Relaxed crystal structures

Sm(OH)2Br (P21/m), relaxed in vdW-DF-cx:
{"group": "P2_1/m", "cell": {"a": 6.17, "b": 3.835, "c": 6.974, "beta": 111.93}, "sites": [["Sm", "2e", 0.1943, 0.25, 0.3768], ["O", "2e", 0.0679, 0.25, 0.6594], ["O", "2e", 0.6024, 0.25, 0.422], ["H", "2e", 0.1905, 0.25, 0.7981], ["H", "2e", 0.6147, 0.25, 0.2859], ["Br", "2e", 0.734, 0.25, 0.9414]]}

SmO(OH) (P21/m), relaxed in vdW-DF-cx:
{"group": "P2_1/m", "cell": {"a": 6.128, "b": 3.735, "c": 4.366, "beta": 108.78}, "sites": [["Sm", "2e", 0.191, 0.25, 0.3337], ["O", "2e", 0.0472, 0.25, 0.7646], ["O", "2e", 0.5616, 0.25, 0.7556], ["H", "2e", 0.5765, 0.25, 0.9848]]}

Sm(OH)2F (Pm), relaxed in vdW-DF-cx:
{"group": "Pm", "cell": {"a": 6.211, "b": 3.654, "c": 6.227, "beta": 120.7}, "sites": [["Sm", "1a", 0.3333, 0, 0.6667], ["Sm", "1b", 0.6656, 0.5, 0.336], ["O", "1a", 0.3776, 0, 0.2941], ["O", "1b", 0.0816, 0.5, 0.3949], ["O", "1a", 0.6823, 0, 0.0854], ["O", "1b", 0.6005, 0.5, 0.6829], ["F", "1a", 0.9183, 0, 0.6071], ["F", "1b", 0.3041, 0.5, 0.915], ["H", "1a", 0.245, 0, 0.1189], ["H", "1b", 0.1303, 0.5, 0.2689], ["H", "1a", 0.853, 0, 0.118], ["H", "1b", 0.7589, 0.5, 0.8404]]}

SmO(OH) (P63mc), relaxed in vdW-DF-cx:
{"group": "P6_3mc", "cell": {"a": 3.913, "c": 6.821}, "sites": [["Sm", "2b", "1/3", "2/3", 0], ["O", "2b", "1/3", "2/3", 0.3417], ["O", "2a", 0, 0, 0.097], ["H", "2a", 0, 0, 0.2398]]}

SmOF (P63mc), relaxed in vdW-DF-cx:
{"group": "P6_3mc", "cell": {"a": 3.896, "c": 6.091}, "sites": [["Sm", "2b", "1/3", "2/3", 0], ["O", "2b", "1/3", "2/3", 0.3801], ["F", "2a", 0, 0, 0.1408]]}

Sm2(OH)3F3 (Pm), relaxed in vdW-DF-cx:
{"group": "Pm", "cell": {"a": 6.026, "b": 3.667, "c": 6.114, "beta": 118.31}, "sites": [["Sm", "1a", 0.3333, 0, 0.6667], ["Sm", "1b", 0.6662, 0.5, 0.3209], ["F", "1a", 0.3925, 0, 0.2996], ["O", "1b", 0.0906, 0.5, 0.3864], ["O", "1a", 0.69, 0, 0.0739], ["O", "1b", 0.5997, 0.5, 0.6731], ["F", "1a", 0.9106, 0, 0.5903], ["F", "1b", 0.3024, 0.5, 0.9146], ["H", "1b", 0.1292, 0.5, 0.2486], ["H", "1a", 0.8586, 0, 0.0896], ["H", "1b", 0.7651, 0.5, 0.8189]]}

Sm(OH)F2·H2O (Cm), relaxed in vdW-DF-cx:
{"group": "Cm", "cell": {"a": 6.875, "b": 4.056, "c": 6.964, "beta": 116.59}, "sites": [["Sm", "2a", 0, 0, 0], ["O", "2a", 0.7135, 0, 0.1184], ["O", "2a", 0.1566, 0, 0.3919], ["F", "2a", 0.2883, 0, 0.9023], ["F", "2a", 0.8198, 0, 0.6398], ["H", "2a", 0.8189, 0, 0.2707], ["H", "4b", 0.2136, 0.1954, 0.4896]]}

Sm(OH)S·H2O (Cm), relaxed in vdW-DF-cx:
{"group": "Cm", "cell": {"a": 6.907, "b": 4.067, "c": 6.409, "beta": 104.57}, "sites": [["Sm", "2a", 0, 0, 0], ["O", "2a", 0.3689, 0, 0.1218], ["O", "2a", 0.1064, 0, 0.3886], ["S", "2a", 0.6068, 0, 0.7478], ["H", "2a", 0.3752, 0, 0.2766], ["H", "4b", 0.116, 0.1901, 0.4914]]}

Sm(OH)S·H2O (Cm), relaxed in r2SCAN:
{"group": "Cm", "cell": {"a": 6.977, "b": 4.094, "c": 6.434, "beta": 104.53}, "sites": [["Sm", "2a", 0, 0, 0], ["O", "2a", 0.3681, 0, 0.1223], ["O", "2a", 0.1007, 0, 0.3885], ["S", "2a", 0.6089, 0, 0.7503], ["H", "2a", 0.3779, 0, 0.2752], ["H", "4b", 0.1123, 0.1864, 0.4892]]}

Sm(OH)Se·H2O (Cm), relaxed in vdW-DF-cx:
{"group": "Cm", "cell": {"a": 6.986, "b": 4.124, "c": 6.661, "beta": 105.34}, "sites": [["Sm", "2a", 0, 0, 0], ["O", "2a", 0.3695, 0, 0.1144], ["O", "2a", 0.1094, 0, 0.3745], ["Se", "2a", 0.5969, 0, 0.7344], ["H", "2a", 0.3803, 0, 0.2646], ["H", "4b", 0.119, 0.1869, 0.4735]]}

Sm(OH)S·2H2O (Cm), relaxed in vdW-DF-cx:
{"group": "Cm", "cell": {"a": 6.906, "b": 4.034, "c": 8.195, "beta": 99.19}, "sites": [["Sm", "2a", 0, 0, 0], ["O", "2a", 0.6792, 0, 0.1001], ["O", "2a", 0.0436, 0, 0.3058], ["O", "2a", 0.6954, 0, 0.5185], ["S", "2a", 0.2974, 0, 0.81], ["H", "2a", 0.7331, 0, 0.2183], ["H", "4b", 0.0652, 0.1954, 0.3793], ["H", "4b", 0.7201, 0.1876, 0.5998]]}

Sm(OH)S·H2O (Pm), relaxed in vdW-DF-cx:
{"group": "Pm", "cell": {"a": 3.946, "b": 3.785, "c": 5.279, "beta": 93.15}, "sites": [["Sm", "1a", 0, 0, 0], ["O", "1b", 0.0001, 0.5, 0.2436], ["O", "1a", 0.5169, 0, 0.2895], ["S", "1b", 0.486, 0.5, 0.7645], ["H", "1b", 0.1079, 0.5, 0.4167], ["H", "2c", 0.5368, 0.2077, 0.4078]]}

Sm(OH)F2·H2O (Amm2), relaxed in vdW-DF-cx:
{"group": "Amm2", "cell": {"a": 3.93, "b": 4.045, "c": 9.989}, "sites": [["Sm", "2a", 0, 0, 0], ["O", "2a", 0, 0, 0.3383], ["O", "2b", 0.5, 0, 0.8833], ["H", "2b", 0.5, 0, 0.7855], ["H", "4c", 0.2041, 0, 0.2792], ["F", "2a", 0, 0, 0.6065], ["F", "2b", 0.5, 0, 0.1525]]}

Sm2(OH)3F3 (P-6), relaxed in vdW-DF-cx:
{"group": "P-6", "cell": {"a": 6.169, "c": 3.642}, "sites": [["Sm", "1c", "1/3", "2/3", 0], ["Sm", "1f", "2/3", "1/3", 0.5], ["O", "3j", 0.3919, 0.3095, 0], ["H", "3j", 0.2416, 0.1457, 0], ["F", "3k", 0.0869, 0.4017, 0.5]]}
